Relaxed structures from a DFT study of a free-standing 1.68 nm thick (10-10) film of MoP (P-6m2); 12 atomic layers, unlike faces with the top one P-terminated

They can include metastable forms, forms that only their symmetry keeps from distorting, and reference structures, such as a clean host or a free molecule. Many lattices were held, and may come from another functional.

A film (6 Mo and 6 P atoms), relaxed in PBEsol:
12
Lattice="3.1801 0 0 0 3.2359 0 0 0 29.9" pbc="T T F"
Mo 0 1.618 7.786
P 1.59 0 8.419
Mo 0 0 10.301
P 1.59 1.618 11.246
Mo 0 1.618 13.113
P 1.59 0 14.011
Mo 0 0 15.858
P 1.59 1.618 16.779
Mo 0 1.618 18.63
P 1.59 0 19.543
Mo 0 0 21.347
P 1.59 1.618 22.365

A film (6 Mo and 6 P atoms), relaxed in r2SCAN:
12
Lattice="3.1801 0 0 0 3.2359 0 0 0 29.9" pbc="T T F"
Mo 0 1.618 7.692
P 1.59 0 8.331
Mo 0 0 10.232
P 1.59 1.618 11.198
Mo 0 1.618 13.086
P 1.59 0 14.003
Mo 0 0 15.869
P 1.59 1.618 16.809
Mo 0 1.618 18.68
P 1.59 0 19.609
Mo 0 0 21.429
P 1.59 1.618 22.462
